Relaxed structures from a DFT study of an O vacancy near the interface of amorphous SiO2 on amorphous InGaZnO4 (model 2)

They can include metastable forms and reference structures, such as a clean host or a free molecule. Learned potentials proposed many of the starting structures, and made any amorphous part.

A periodic cell (Ga20In20O149Si35Zn20, charge +2), relaxed in r2SCAN:
244
Lattice="11 0 0 0 11 0 0 0 26.7144" pbc="T T T"
In 10.983 9.042 0.024
In 8.388 5.769 0.052
Zn 9.006 1.175 0.208
O 6.97 1.452 0.201
O 3.54 9.056 0.158
O 7.243 3.95 0.547
Zn 10.737 3.52 0.59
O 6.717 6.903 0.724
O 6.777 9.473 0.894
Zn 5.857 0.142 0.957
O 9.722 10.556 0.958
Ga 2.539 10.508 1.076
Zn 2.663 7.56 1.217
O 9.745 7.829 1.276
Zn 2.381 2.56 1.674
O 3.945 6.235 1.691
O 4.192 0.086 1.81
O 9.573 2.423 1.822
O 1.444 9.171 1.809
O 1.044 4.095 1.99
O 1.581 0.863 2.111
O 9.088 5.344 2.068
In 8.496 9.243 2.223
Zn 10.733 6.551 2.269
Zn 10.547 0.719 2.396
In 7.905 3.455 2.579
In 5.718 6.679 2.552
O 3.472 3.289 3.037
O 1.475 6.817 2.975
In 2.845 5.238 3.187
O 6.601 2.059 3.416
O 7.447 7.68 3.422
Ga 4.535 10.302 3.477
O 8.964 10.825 3.529
O 6.769 5.101 3.619
Ga 1.622 8.584 3.618
In 0.084 3.593 3.745
O 3.527 8.775 3.719
O 6.34 10.237 3.733
Ga 8.495 6.035 3.775
Zn 1.921 0.774 4.099
Zn 4.806 2.405 4.06
Ga 7.38 0.677 4.393
O 0.258 1.674 4.351
O 9.197 4.102 4.388
O 4.444 6.276 4.416
O 10.028 6.831 4.391
O 3.794 0.638 4.542
O 0.928 10.006 4.612
Zn 6.839 8.715 5.045
Zn 10.135 0.154 5.128
O 1.55 4.651 5.146
Ga 5.769 5.182 5.296
Ga 3.726 7.738 5.438
O 8.636 1.347 5.624
O 4.591 3.704 5.649
O 1.799 7.783 5.569
In 0.231 6.345 6.002
O 5.02 9.034 5.973
O 6.682 6.75 6.105
O 8.179 9.636 6.102
O 6.131 0.978 6.225
Ga 2.808 3.716 6.238
In 9.074 3.242 6.362
O 7.097 4.247 6.358
Ga 1.113 9.491 6.458
In 4.254 0.087 6.566
O 2.589 1.905 6.655
O 0.049 0.006 6.91
O 4.002 6.702 7.046
Zn 6.1 2.736 7.112
O 9.605 5.316 7.092
Zn 7.817 0.422 7.255
Ga 7.781 5.794 7.277
Zn 5.631 7.766 7.447
O 10.78 8.374 7.365
O 2.691 9.782 7.372
Ga 0.932 1.493 7.465
O 10.901 3.01 7.453
Ga 8.976 8.86 7.5
O 2.754 4.281 8.038
O 8.06 2.287 8.082
O 0.997 6.268 8.183
Ga 2.863 6.102 8.293
O 8.224 7.395 8.34
Zn 10.985 4.569 8.588
O 4.451 0.458 8.653
Zn 3.283 2.489 8.832
O 5.27 3.064 8.821
O 8.432 10.136 8.778
O 7.221 5.226 9.032
Ga 0.403 7.838 9.12
O 5.504 8.605 9.096
O 1.633 1.402 9.179
In 3.649 9.567 9.238
Ga 8.68 2.719 9.726
O 2.971 7.356 9.714
Ga 8.674 6.171 9.828
Ga 6.121 4.151 10.016
O 0.571 9.497 9.985
O 9.552 4.404 10.106
Zn 9.856 10.562 10.054
In 7.154 8.996 10.211
In 5.311 1.299 10.349
O 9.901 1.487 10.292
O 10.262 7.07 10.287
Ga 0.653 1.969 10.585
O 3.757 2.579 10.824
O 7.141 2.648 10.815
O 1.065 3.753 10.925
O 7.814 7.131 11.174
O 3.525 10.342 11.175
O 6.277 10.706 11.173
Ga 3.654 7.125 11.425
O 8.78 9.705 11.561
Ga 2.775 3.777 11.696
O 5.81 4.817 11.699
In 1.543 10.06 11.762
Zn 10.595 4.65 11.904
O 0.921 1.039 12.143
O 5.22 7.899 12.094
O 3.114 5.545 12.185
In 9.613 7.906 12.284
O 2.553 8.17 12.488
In 7.501 0.065 12.731
Zn 6.899 3.435 12.697
In 6.66 6.427 12.786
O 10.696 6.254 12.897
In 4.229 9.55 13.065
O 0.235 9.081 13.326
O 6.199 1.859 13.444
Zn 1.296 7.023 13.404
O 2.601 3.352 13.467
O 8.071 4.768 13.496
O 10.325 3.472 13.61
O 8.114 7.628 13.845
O 8.985 0.738 13.859
In 0.906 2.094 13.921
O 2.416 10.465 13.885
O 5.722 10.533 14.135
In 3.465 5.023 14.283
O 5.284 6.145 14.433
Si 1.08 9.831 14.527
Si 9.164 4.14 14.566
Si 5.632 1.068 14.758
O 0.144 0.054 15.057
O 2.155 6.421 15.145
Si 9.502 0.018 15.19
O 4.148 1.506 15.213
O 8.277 3.077 15.412
Si 8.121 8.135 15.386
O 8.853 9.562 15.352
O 3.99 8.209 15.501
O 9.832 5.071 15.73
Si 5.269 7.196 15.703
O 1.374 8.824 15.743
O 1.629 2.437 15.751
O 6.549 8.136 15.81
O 6.604 1.214 16.043
Si 2.509 7.73 16.072
Si 3.155 2.38 16.154
O 3.876 3.947 16.166
O 9.189 0.857 16.515
Si 7.989 1.931 16.511
O 8.868 7.286 16.506
O 5.007 6.225 16.959
Si 9.387 5.872 17.081
Si 4.613 4.735 17.454
O 2.613 7.56 17.645
O 3.175 1.906 17.678
O 5.905 3.921 17.878
O 8.201 5.124 17.882
O 7.979 2.489 18.013
O 10.557 6.182 18.144
O 0.751 0.763 18.411
Si 7.391 3.891 18.537
O 3.588 4.825 18.663
Si 2.015 1.754 18.801
O 1.396 3.177 19.247
Si 2.589 7.927 19.232
O 9.861 9.769 19.253
O 3.006 9.458 19.5
Si 10.85 0.042 19.572
Si 10.848 6.549 19.711
O 1.126 7.53 19.757
O 2.885 1.083 19.992
O 3.642 7.028 20.038
O 7.385 3.915 20.139
Si 3.769 5.434 20.171
O 9.919 1.133 20.35
O 9.679 7.423 20.429
O 0.109 5.14 20.483
Si 9.274 8.986 20.601
O 0.953 10.499 20.64
Si 2.55 10.61 20.561
Si 1.236 3.977 20.65
O 5.233 5.2 20.723
O 2.625 4.725 21.048
O 7.681 9.046 20.954
Si 6.492 4.462 21.383
Si 9.374 0.59 21.789
O 0.953 2.851 21.773
O 9.803 9.977 21.832
O 7.752 0.54 21.876
O 3.167 10.502 22.019
O 7.321 5.52 22.242
Si 7.219 10.015 22.205
O 5.909 3.249 22.271
O 5.627 9.88 22.303
O 10.014 1.511 22.949
Si 4.399 10.622 23.032
Si 0.438 2.26 23.176
O 4.889 1.111 23.399
O 9.599 4.99 23.394
O 8.824 7.417 23.36
Si 8.25 5.9 23.505
Si 5.326 2.636 23.626
O 7.816 9.738 23.699
O 1.369 1.219 24.024
O 3.969 3.378 24.187
O 0.459 3.481 24.223
O 0.922 6.016 24.279
Si 8.863 8.687 24.363
O 3.898 9.936 24.399
Si 10.763 4.898 24.483
O 6.465 2.817 24.781
O 3.192 7.366 24.814
O 10.299 9.209 24.813
O 7.534 5.65 24.905
Si 2.038 6.379 25.391
O 5.575 8.303 25.441
Si 3.999 8.664 25.371
Si 1.198 1.269 25.646
Si 3.463 3.535 25.709
O 8.167 8.197 25.781
O 2.741 4.965 25.915
O 10.225 4.911 26.041
O 10.784 1.835 26.206
O 2.38 2.364 26.252
O 1.524 10.805 26.252
Si 6.357 2.908 26.395
Si 6.739 8.248 26.525
O 1.286 7.145 26.608
O 4.749 3.191 26.689

A periodic cell (Ga20In20O149Si35Zn20, charge +2), relaxed in HSE06:
244
Lattice="11 0 0 0 11 0 0 0 26.7144" pbc="T T T"
In 0.011 8.986 0.028
Zn 8.934 1.142 0.135
O 6.884 1.345 0.167
O 3.585 9.076 0.17
O 7.24 3.826 0.536
Zn 10.678 3.495 0.672
O 6.733 6.83 0.695
O 9.679 10.504 0.838
Zn 5.803 0.015 0.949
O 6.798 9.391 0.915
Ga 2.563 10.511 1.142
Zn 2.733 7.551 1.229
O 9.88 7.869 1.399
Zn 2.349 2.595 1.716
O 4.026 6.239 1.732
O 9.491 2.313 1.756
O 1.493 9.181 1.842
O 4.184 0.08 1.911
O 9.073 5.32 2.005
O 0.958 4.027 2.104
Zn 10.542 0.652 2.206
O 1.517 0.898 2.243
In 8.551 9.237 2.206
Zn 10.826 6.457 2.256
In 7.981 3.451 2.62
In 5.803 6.678 2.556
O 1.592 6.804 2.951
O 3.483 3.308 3.051
In 2.973 5.275 3.277
O 7.515 7.702 3.392
O 9.08 10.886 3.45
O 6.661 2.119 3.525
O 6.868 5.138 3.642
Ga 1.687 8.555 3.629
Ga 4.602 10.354 3.614
Ga 8.573 6.07 3.708
O 3.576 8.834 3.789
O 6.426 10.306 3.776
In 0.301 3.528 3.987
Zn 4.822 2.438 4.112
Zn 1.958 0.707 4.167
O 9.334 3.979 4.343
O 10.161 6.709 4.32
Ga 7.524 0.719 4.364
O 4.553 6.344 4.419
O 0.943 9.972 4.621
O 3.856 0.668 4.69
O 0.641 1.809 5.029
Zn 6.936 8.726 5.056
O 1.696 4.722 5.216
Zn 10.08 10.892 5.192
Ga 5.852 5.243 5.321
Ga 3.833 7.786 5.47
O 4.627 3.802 5.619
O 1.883 7.768 5.561
O 8.725 1.32 5.678
O 8.521 9.516 5.856
In 0.287 6.354 6.041
O 5.143 9.079 5.981
O 6.728 6.814 6.144
O 7.179 4.301 6.323
In 9.124 3.333 6.363
Ga 2.929 3.806 6.36
Ga 1.278 9.441 6.442
O 6.205 1.011 6.484
In 4.373 0.115 6.761
O 2.767 2.002 6.916
O 0.192 10.957 6.932
O 9.625 5.463 7.011
O 4.1 6.717 7.049
Ga 0.93 1.67 7.088
Zn 6.207 2.832 7.208
Ga 7.838 5.855 7.278
Zn 7.925 0.598 7.401
O 10.967 3.192 7.37
O 10.896 8.393 7.366
Ga 9.079 8.863 7.412
O 2.85 9.741 7.357
Zn 5.675 7.843 7.523
O 8.152 2.466 8.13
O 2.633 4.331 8.143
O 1.126 6.325 8.202
Ga 2.998 6.131 8.341
O 8.221 7.551 8.362
O 5.153 3.565 8.585
O 8.818 10.298 8.597
Zn 0.405 4.483 8.745
Zn 3.532 2.454 8.8
O 4.336 0.558 8.915
Zn 10.757 10.711 8.897
O 7.375 5.242 9.014
O 0.95 1.236 9.094
Ga 0.532 7.823 9.116
O 5.629 8.868 9.087
In 3.627 9.552 9.363
Ga 8.509 3.131 9.773
Ga 8.768 6.291 9.8
O 3.276 7.297 9.751
O 1.169 9.435 9.778
Ga 5.944 4.413 9.942
O 9.669 4.591 10.064
In 7.369 9.137 10.124
O 10.332 7.213 10.27
Ga 0.39 1.974 10.624
O 9.538 1.882 10.71
O 3.767 2.678 10.765
O 1.022 3.72 10.801
O 7.003 3.146 10.877
O 6.75 0.027 10.963
In 4.995 1.041 11.014
O 7.845 7.169 11.156
O 5.337 5.478 11.287
O 9.094 9.601 11.287
O 3.644 10.414 11.357
Ga 3.924 6.91 11.458
Ga 2.681 3.774 11.67
In 8.543 0.463 11.838
In 1.572 10.022 11.786
Zn 10.552 4.639 11.879
O 0.765 0.976 12.116
O 2.869 5.543 12.271
O 5.243 7.949 12.294
In 9.606 7.878 12.304
O 2.6 8.144 12.363
In 6.642 6.443 12.729
Zn 6.914 3.247 12.828
O 10.688 6.223 12.862
O 5.631 1.968 13.222
Zn 1.387 6.895 13.164
O 0.186 9.056 13.242
In 4.115 9.381 13.313
O 2.464 3.263 13.407
O 7.966 4.711 13.424
O 10.272 3.48 13.587
O 8.741 0.793 13.787
In 0.811 2.027 13.934
O 8.146 7.445 13.854
O 2.251 10.45 13.897
O 5.437 10.571 14.204
In 3.305 4.912 14.316
O 5.167 5.996 14.376
Si 9.114 4.179 14.52
Si 0.915 9.793 14.505
Si 5.372 1.104 14.61
O 10.928 0.013 14.968
O 2.035 6.37 15.105
Si 9.27 10.993 15.06
O 3.914 1.525 15.198
O 8.729 9.502 15.201
Si 8.018 8.076 15.332
O 8.258 3.105 15.362
O 3.87 8.125 15.391
Si 5.151 7.094 15.598
O 9.71 5.16 15.671
O 6.422 8.045 15.653
O 1.248 8.789 15.713
O 6.394 1.448 15.823
O 1.458 2.47 15.769
Si 2.38 7.679 16.009
Si 2.982 2.367 16.182
O 3.699 3.934 16.207
O 8.908 0.774 16.403
Si 7.812 1.95 16.394
O 8.707 7.321 16.562
O 4.875 6.204 16.906
Si 9.27 5.897 17.064
Si 4.499 4.727 17.443
O 2.547 7.552 17.582
O 3.051 1.877 17.693
O 5.809 3.929 17.814
O 7.833 2.457 17.917
O 8.124 5.083 17.854
O 10.447 6.175 18.129
O 0.672 0.758 18.457
Si 7.284 3.858 18.476
O 3.543 4.814 18.703
Si 1.94 1.734 18.85
Si 2.529 7.913 19.168
O 1.351 3.163 19.301
O 9.803 9.767 19.285
O 2.934 9.445 19.439
Si 10.8 0.021 19.618
Si 10.788 6.535 19.685
O 1.073 7.502 19.693
O 2.828 1.052 20.018
O 3.587 7.039 19.997
O 7.252 3.864 20.077
Si 3.722 5.454 20.194
O 9.89 1.114 20.412
O 9.647 7.415 20.436
O 0.06 5.137 20.47
Si 2.513 10.561 20.546
Si 9.241 8.971 20.626
Si 1.192 3.991 20.681
O 0.918 10.457 20.658
O 5.176 5.24 20.786
O 7.658 9.032 20.999
O 2.57 4.759 21.072
Si 6.441 4.442 21.358
Si 9.367 0.561 21.85
O 0.919 2.877 21.82
O 9.784 9.948 21.863
O 7.75 0.516 21.964
O 3.174 10.399 21.981
O 7.371 5.447 22.177
O 5.862 3.25 22.275
Si 7.228 9.986 22.268
O 5.641 9.851 22.37
O 10.029 1.475 23.002
Si 4.374 10.589 23.019
Si 0.439 2.25 23.216
O 4.806 1.104 23.338
O 9.619 4.962 23.42
O 8.803 7.365 23.351
Si 8.249 5.842 23.468
Si 5.276 2.609 23.612
O 7.845 9.688 23.75
O 1.379 1.214 24.067
O 3.936 3.353 24.204
O 0.465 3.461 24.273
O 0.93 5.995 24.325
Si 8.888 8.612 24.375
O 3.89 9.924 24.403
Si 10.77 4.877 24.521
O 6.414 2.739 24.774
O 7.488 5.578 24.839
O 3.212 7.363 24.836
O 10.338 9.09 24.817
Si 2.063 6.372 25.409
O 5.598 8.299 25.45
Si 4.022 8.663 25.381
Si 1.199 1.283 25.686
Si 3.456 3.527 25.728
O 8.203 8.114 25.797
O 2.772 4.97 25.938
O 10.211 4.884 26.067
O 10.777 1.819 26.232
O 2.36 2.387 26.302
O 1.549 10.843 26.336
Si 6.316 2.815 26.39
Si 6.769 8.187 26.522
O 1.334 7.14 26.634
O 4.732 3.16 26.698
In 8.305 5.61 26.703

A periodic cell (Ga20In20O149Si35Zn20, charge +2), relaxed in HSE06:
244
Lattice="11 0 0 0 11 0 0 0 26.7144" pbc="T T T"
In 0.01 8.975 0.015
Zn 8.936 1.133 0.129
O 6.888 1.342 0.169
O 3.58 9.065 0.164
O 7.239 3.827 0.542
Zn 10.683 3.483 0.669
O 6.741 6.827 0.694
O 9.68 10.492 0.827
Zn 5.805 0.011 0.949
O 6.799 9.387 0.906
Ga 2.56 10.5 1.137
Zn 2.731 7.544 1.23
O 9.876 7.853 1.381
Zn 2.354 2.584 1.716
O 4.026 6.233 1.732
O 9.494 2.303 1.755
O 1.487 9.173 1.841
O 4.181 0.07 1.903
O 9.077 5.314 2.008
O 0.961 4.016 2.102
Zn 10.544 0.637 2.195
O 1.517 0.889 2.241
In 8.552 9.221 2.194
Zn 10.825 6.452 2.255
In 7.984 3.446 2.616
In 5.806 6.667 2.553
O 1.588 6.797 2.953
O 3.48 3.3 3.057
In 2.972 5.269 3.278
O 7.515 7.693 3.391
O 9.084 10.866 3.437
O 6.658 2.109 3.503
O 6.868 5.129 3.645
Ga 1.679 8.55 3.631
Ga 4.596 10.345 3.605
Ga 8.575 6.06 3.713
O 3.568 8.826 3.785
O 6.421 10.296 3.761
In 0.304 3.515 3.983
Zn 4.826 2.43 4.115
Zn 1.955 0.703 4.168
Ga 7.528 0.707 4.331
O 9.339 3.983 4.34
O 10.156 6.716 4.325
O 4.55 6.337 4.421
O 0.939 9.969 4.628
O 3.853 0.66 4.682
O 0.632 1.797 5.034
Zn 6.929 8.72 5.05
O 1.689 4.712 5.22
Zn 10.091 10.912 5.183
Ga 5.852 5.236 5.324
Ga 3.825 7.779 5.466
O 8.722 1.322 5.64
O 4.627 3.795 5.622
O 1.875 7.764 5.564
O 8.495 9.534 5.864
In 0.279 6.349 6.046
O 5.135 9.073 5.973
O 6.727 6.806 6.144
O 7.174 4.296 6.334
In 9.129 3.327 6.354
Ga 2.927 3.798 6.359
O 6.196 1.014 6.466
Ga 1.265 9.438 6.452
In 4.374 0.106 6.749
O 2.77 1.992 6.911
O 0.174 10.95 6.949
O 9.618 5.445 7.012
Ga 0.936 1.653 7.109
O 4.088 6.718 7.052
Zn 6.2 2.824 7.215
Zn 7.919 0.568 7.349
Ga 7.83 5.845 7.29
O 10.961 3.167 7.399
O 10.884 8.378 7.36
Ga 9.07 8.854 7.402
O 2.84 9.745 7.36
Zn 5.673 7.83 7.518
O 8.168 2.438 8.086
O 2.632 4.326 8.139
O 1.116 6.32 8.22
Ga 2.987 6.124 8.336
O 8.226 7.536 8.358
O 5.148 3.549 8.608
O 8.799 10.287 8.587
Zn 3.53 2.422 8.8
Zn 0.416 4.471 8.756
O 4.366 0.546 8.909
Zn 10.726 10.732 8.934
O 7.325 5.266 9.035
O 1.015 1.207 9.097
Ga 0.49 7.819 9.121
O 5.633 8.858 9.074
In 3.645 9.568 9.348
Ga 8.595 3.006 9.744
O 3.276 7.303 9.745
Ga 8.736 6.261 9.824
O 1.131 9.421 9.803
Ga 6.041 4.264 9.978
O 9.635 4.543 10.08
In 7.393 9.13 10.097
O 10.303 7.176 10.273
O 9.622 1.742 10.633
Ga 0.465 1.965 10.624
O 3.715 2.603 10.76
O 7.069 2.866 10.783
O 1.033 3.733 10.791
In 5.017 1.024 11.037
O 6.714 10.919 11.029
O 7.808 7.188 11.155
O 9.127 9.628 11.275
O 3.632 10.375 11.359
Ga 3.708 7.049 11.506
O 5.638 4.97 11.625
Ga 2.707 3.769 11.659
In 8.49 0.485 11.849
In 1.544 10.045 11.798
Zn 10.551 4.64 11.881
O 0.83 1.009 12.141
O 2.95 5.534 12.216
O 5.16 7.875 12.264
In 9.57 7.902 12.297
O 2.51 8.164 12.439
Zn 6.674 3.452 12.659
In 6.631 6.435 12.757
O 10.649 6.239 12.851
O 5.612 1.954 13.147
Zn 1.258 6.991 13.337
O 0.177 9.052 13.299
In 4.114 9.399 13.325
O 2.453 3.328 13.409
O 7.94 4.675 13.478
O 10.273 3.476 13.557
O 8.742 0.733 13.8
O 8.115 7.458 13.852
O 2.257 10.455 13.914
In 0.817 2.067 13.951
O 5.436 10.588 14.199
In 3.335 4.964 14.292
O 5.168 6.052 14.421
Si 9.111 4.147 14.517
Si 0.919 9.823 14.54
Si 5.37 1.138 14.56
O 10.941 0.048 14.999
O 2.047 6.41 15.12
Si 9.278 10.958 15.079
O 3.916 1.573 15.16
O 8.83 9.435 15.222
Si 8.025 8.059 15.348
O 8.393 3.054 15.441
O 3.875 8.172 15.423
O 9.742 5.162 15.637
Si 5.162 7.146 15.64
O 6.428 8.107 15.67
O 6.392 1.507 15.761
O 1.475 2.518 15.778
O 1.256 8.819 15.75
Si 2.393 7.714 16.042
Si 3.005 2.41 16.168
O 3.723 3.978 16.198
O 8.843 0.682 16.432
Si 7.811 1.914 16.401
O 8.654 7.253 16.574
O 4.888 6.256 16.947
Si 9.302 5.854 17.049
Si 4.522 4.759 17.444
O 2.555 7.556 17.608
O 3.078 1.896 17.673
O 5.843 3.974 17.795
O 7.774 2.384 17.937
O 8.221 4.99 17.872
O 10.484 6.191 18.099
O 0.695 0.76 18.439
Si 7.302 3.819 18.479
O 3.563 4.815 18.705
Si 1.963 1.739 18.827
Si 2.54 7.913 19.195
O 1.365 3.161 19.288
O 9.828 9.766 19.265
O 2.95 9.444 19.456
Si 10.816 0.028 19.599
Si 10.797 6.534 19.665
O 1.083 7.502 19.713
O 2.854 1.056 19.994
O 3.599 7.035 20.017
O 7.249 3.838 20.08
Si 3.73 5.448 20.199
O 9.896 1.114 20.391
O 0.061 5.131 20.447
O 9.647 7.411 20.406
Si 2.527 10.577 20.544
Si 9.251 8.97 20.599
Si 1.194 3.987 20.668
O 0.931 10.48 20.651
O 5.18 5.227 20.797
O 7.666 9.034 20.972
O 2.57 4.755 21.068
Si 6.445 4.423 21.36
Si 9.375 0.557 21.828
O 0.922 2.873 21.808
O 9.792 9.944 21.839
O 7.757 0.512 21.945
O 3.18 10.429 21.983
O 7.377 5.428 22.177
Si 7.234 9.982 22.245
O 5.866 3.233 22.278
O 5.646 9.848 22.351
O 10.036 1.466 22.985
Si 4.387 10.584 23.018
Si 0.444 2.242 23.204
O 8.805 7.354 23.341
O 4.83 1.089 23.366
O 9.624 4.951 23.418
Si 8.254 5.831 23.465
Si 5.286 2.601 23.621
O 7.85 9.679 23.727
O 1.381 1.206 24.059
O 3.941 3.342 24.206
O 0.469 3.45 24.265
O 0.932 5.983 24.323
Si 8.889 8.605 24.36
O 3.894 9.905 24.392
Si 10.774 4.864 24.518
O 6.423 2.746 24.78
O 7.497 5.574 24.84
O 3.213 7.348 24.832
O 10.34 9.081 24.803
Si 2.064 6.359 25.408
O 5.597 8.284 25.448
Si 4.021 8.649 25.377
Si 1.199 1.274 25.678
Si 3.458 3.516 25.728
O 8.202 8.115 25.785
O 2.771 4.958 25.939
O 10.215 4.87 26.065
O 10.778 1.81 26.227
O 2.361 2.375 26.3
O 1.547 10.833 26.33
Si 6.319 2.813 26.395
Si 6.771 8.181 26.515
O 1.336 7.13 26.632
O 4.733 3.151 26.702
In 8.315 5.607 26.704

A periodic cell (Ga20In20O149Si35Zn20, charge +1, net moment 1 μB), relaxed in HSE06:
244
Lattice="11 0 0 0 11 0 0 0 26.7144" pbc="T T T"
In 8.345 5.671 0.031
O 6.951 1.396 0.142
In 0.006 9.037 0.052
O 3.552 9.06 0.121
Zn 9.011 1.141 0.186
O 7.229 3.888 0.538
Zn 10.718 3.5 0.613
O 6.738 6.862 0.723
Zn 5.868 0.078 0.92
O 6.819 9.425 0.909
O 9.752 10.549 0.965
Ga 2.559 10.517 1.078
Zn 2.701 7.57 1.215
O 9.813 7.861 1.343
Zn 2.357 2.585 1.701
O 3.995 6.267 1.724
O 4.229 0.029 1.807
O 9.51 2.384 1.751
O 1.493 9.169 1.812
O 0.994 4.077 2.028
O 9.069 5.331 2.042
O 1.625 0.864 2.11
In 8.536 9.236 2.243
Zn 10.759 6.514 2.283
Zn 10.55 0.752 2.407
In 7.922 3.432 2.589
In 5.766 6.673 2.578
O 3.496 3.334 3.008
O 1.517 6.816 2.965
In 2.894 5.27 3.216
O 6.613 2.051 3.415
O 7.484 7.662 3.437
Ga 4.561 10.287 3.49
O 8.954 10.822 3.525
O 6.788 5.091 3.631
Ga 1.655 8.575 3.629
O 3.55 8.773 3.748
In 0.136 3.612 3.841
Ga 8.522 6.006 3.769
O 6.356 10.219 3.777
Zn 4.809 2.414 4.046
Zn 1.92 0.752 4.126
O 0.224 1.642 4.267
Ga 7.386 0.676 4.396
O 9.202 4.051 4.365
O 4.466 6.279 4.438
O 10.086 6.726 4.389
O 3.822 0.637 4.522
O 0.941 9.988 4.619
Zn 10.117 0.114 5.139
O 1.58 4.646 5.144
Zn 6.885 8.706 5.094
Ga 5.778 5.165 5.31
Ga 3.744 7.738 5.468
O 8.632 1.334 5.637
O 4.596 3.696 5.626
O 1.816 7.782 5.572
O 5.039 9.034 5.999
In 0.258 6.353 6.059
O 6.664 6.739 6.122
O 8.298 9.59 6.097
Ga 2.823 3.675 6.223
O 6.146 0.983 6.26
In 9.047 3.232 6.367
O 7.095 4.236 6.369
O 2.523 1.863 6.52
Ga 1.127 9.485 6.476
In 4.274 0.117 6.552
O 0.051 10.993 6.907
O 9.589 5.305 7.061
O 3.978 6.709 7.079
Zn 6.162 2.726 7.222
Zn 7.837 0.395 7.265
Ga 7.786 5.801 7.277
O 2.717 9.844 7.347
Ga 0.922 1.498 7.441
O 10.899 3.016 7.378
O 10.867 8.351 7.439
Zn 5.607 7.759 7.484
Ga 9.051 8.844 7.547
O 2.841 4.197 8.012
O 8.054 2.283 8.116
O 1.016 6.15 8.152
Ga 2.901 6.019 8.345
O 8.236 7.394 8.317
Zn 10.905 4.541 8.58
O 4.465 0.581 8.651
O 8.393 10.122 8.773
Zn 3.321 2.45 8.875
O 5.384 3.101 8.957
O 7.219 5.244 9.011
O 1.641 1.425 9.138
O 5.438 8.657 9.107
Ga 0.584 7.767 9.214
In 3.627 9.696 9.216
O 2.695 7.439 9.676
Ga 8.629 2.701 9.787
Ga 5.641 4.717 9.818
Ga 8.66 6.198 9.821
O 0.548 9.489 10.032
Zn 9.87 10.554 9.998
O 9.498 4.394 10.116
O 9.961 1.486 10.164
O 10.273 7.059 10.26
In 7.075 9.043 10.258
In 5.405 1.423 10.37
Ga 0.673 1.976 10.564
O 3.724 2.542 10.861
O 1.053 3.764 10.915
O 7.383 2.186 11.088
O 3.417 10.369 11.125
O 7.796 7.181 11.152
O 6.114 10.675 11.258
Ga 3.569 7.162 11.353
O 8.748 9.768 11.513
O 5.938 4.797 11.64
Ga 2.765 3.796 11.683
In 1.492 10.072 11.797
Zn 10.586 4.682 11.901
O 5.175 7.89 11.992
O 0.886 1.07 12.142
O 3.177 5.55 12.135
In 9.569 7.957 12.252
In 7.607 0.417 12.452
O 2.542 8.195 12.478
Zn 6.904 3.434 12.631
In 6.623 6.446 12.76
O 10.67 6.313 12.855
In 4.29 9.642 12.902
Zn 1.231 7.128 13.432
O 0.22 9.078 13.374
O 6.182 1.877 13.465
O 2.54 3.436 13.462
O 8.028 4.761 13.539
O 10.294 3.484 13.598
O 8.09 7.613 13.82
O 8.966 0.708 13.855
In 0.887 2.13 13.909
O 2.392 10.484 13.85
O 5.588 10.533 14.176
In 3.423 5.098 14.257
O 5.245 6.201 14.416
Si 1.083 9.873 14.544
Si 9.133 4.122 14.571
Si 5.592 1.051 14.74
O 0.123 0.08 15.056
O 2.124 6.485 15.131
O 4.13 1.589 15.19
Si 9.477 10.984 15.17
O 8.919 9.498 15.347
O 8.29 3.037 15.428
Si 8.113 8.117 15.359
O 3.986 8.227 15.573
O 1.608 2.467 15.737
O 9.825 5.038 15.736
Si 5.262 7.228 15.705
O 6.549 8.156 15.796
O 1.396 8.893 15.78
O 6.557 1.201 16.039
Si 3.136 2.433 16.128
Si 2.502 7.767 16.083
O 3.831 4.009 16.158
O 9.127 0.788 16.51
Si 7.95 1.883 16.497
O 8.815 7.232 16.486
O 5.043 6.236 16.956
Si 9.371 5.846 17.073
Si 4.618 4.754 17.431
O 3.166 1.946 17.651
O 2.572 7.526 17.65
O 5.902 3.915 17.828
O 8.222 5.077 17.902
O 7.944 2.442 18.004
O 10.538 6.191 18.134
O 0.761 0.776 18.407
Si 7.372 3.853 18.51
O 3.629 4.838 18.673
Si 2.029 1.764 18.781
Si 2.577 7.918 19.222
O 9.889 9.774 19.247
O 1.41 3.176 19.255
O 2.994 9.451 19.468
Si 10.868 0.052 19.565
Si 10.845 6.545 19.695
O 1.123 7.522 19.765
O 2.913 1.076 19.951
O 3.639 7.042 20.039
O 7.331 3.881 20.112
Si 3.78 5.451 20.174
O 9.93 1.131 20.344
O 9.687 7.427 20.418
O 0.111 5.137 20.465
Si 2.571 10.611 20.527
Si 1.245 3.986 20.646
Si 9.3 8.991 20.586
O 0.975 10.523 20.634
O 5.23 5.234 20.769
O 7.711 9.053 20.944
O 2.627 4.742 21.038
Si 6.485 4.448 21.371
Si 9.402 0.585 21.784
O 0.969 2.869 21.778
O 9.83 9.976 21.818
O 7.785 0.533 21.892
O 3.213 10.492 21.972
O 7.36 5.475 22.219
Si 7.263 10.005 22.209
O 5.895 3.239 22.257
O 5.673 9.873 22.298
O 10.044 1.507 22.937
Si 4.428 10.602 23.003
Si 0.459 2.264 23.174
O 4.894 1.094 23.385
O 9.622 4.982 23.4
O 8.827 7.391 23.359
Si 8.264 5.872 23.491
Si 5.321 2.62 23.61
O 7.86 9.714 23.698
O 1.386 1.222 24.02
O 3.966 3.356 24.173
O 0.47 3.476 24.225
O 0.941 6 24.294
Si 8.886 8.65 24.373
O 3.928 9.894 24.353
Si 10.777 4.889 24.496
O 6.461 2.8 24.759
O 3.226 7.343 24.798
O 10.32 9.153 24.838
O 7.528 5.617 24.876
Si 2.069 6.37 25.389
Si 4.025 8.645 25.353
O 5.601 8.292 25.457
Si 1.21 1.272 25.643
Si 3.469 3.519 25.696
O 8.187 8.155 25.782
O 2.779 4.961 25.905
O 10.22 4.897 26.041
O 10.794 1.828 26.187
O 2.378 2.374 26.242
O 1.547 10.814 26.25
Si 6.349 2.856 26.374
Si 6.768 8.209 26.535
O 1.33 7.141 26.601
O 4.75 3.155 26.664
